Relaxed point defects in Bi12GeO20 (I23)

Each is one defect in a periodic cell, named by the atoms that it adds and removes. Nearby atoms may have rearranged, and its site needn't be the most stable one. Unless it was free, the lattice is the bulk crystal's, which may come from another functional.

One interstitial Cd atom (Bi24CdGe2O40, charge +2), loosely relaxed in r2SCAN:
67
Lattice="0 0 -10.191 0 10.191 0 10.191 0 0" pbc="T T T"
O 3.766 2.534 -10.073
Bi 8.398 3.261 -10.087
O 6.447 7.651 -10.092
Bi 1.839 6.886 -10.046
O 1.026 1.051 -9.19
O 9.175 9.168 -9.12
O 7.637 4.949 -8.854
O 2.65 5.21 -8.843
Bi 6.917 0.182 -8.435
Bi 4.925 3.306 -8.371
Bi 5.239 6.874 -8.393
Bi 3.323 10.034 -8.394
O 8.292 1.949 -8.27
O 2.077 8.152 -8.213
O 0.172 3.831 -7.771
O 5.195 1.352 -7.667
O 10.083 6.433 -7.708
O 4.998 8.821 -7.65
Bi 0 1.868 -7.18
O 3.076 3.087 -7.104
O 7.08 7.012 -7.08
Bi 0.281 8.35 -7.038
Bi 1.91 4.968 -6.892
Bi 8.37 5.226 -6.928
O 2.509 0.114 -6.469
O 7.379 10.03 -6.447
O 6.185 4.061 -6.114
O 4.1 6.121 -6.134
Bi 3.265 1.838 -5.269
O 8.791 2.201 -5.278
O 1.349 7.566 -5.255
Bi 6.69 8.204 -5.289
Cd 9.105 0.001 -5.095
Ge 5.129 5.095 -5.099
Bi 6.689 1.985 -4.906
O 1.352 2.627 -4.942
O 8.793 7.988 -4.918
Bi 3.263 8.352 -4.928
O 4.105 4.068 -4.06
O 6.188 6.13 -4.088
O 7.382 0.163 -3.743
O 2.511 10.077 -3.729
Bi 8.373 4.967 -3.269
Bi 1.911 5.22 -3.302
Bi 0.284 1.842 -3.159
O 7.079 3.184 -3.119
O 3.08 7.102 -3.094
Bi 0.002 8.326 -3.016
O 4.997 1.373 -2.553
O 10.087 3.759 -2.489
O 5.2 8.84 -2.526
O 0.172 6.362 -2.429
O 2.079 2.044 -1.985
O 8.294 8.24 -1.925
Bi 3.327 0.162 -1.804
Bi 5.24 3.318 -1.806
Bi 4.928 6.886 -1.823
Bi 6.925 10.006 -1.755
O 2.65 4.983 -1.349
O 7.641 5.241 -1.344
O 9.176 1.017 -1.081
O 1.029 9.135 -1.007
O 6.444 2.537 -0.106
Bi 1.838 3.306 -0.149
Bi 8.401 6.929 -0.107
O 3.768 7.655 -0.121
Ge 10.167 10.189 -0.003
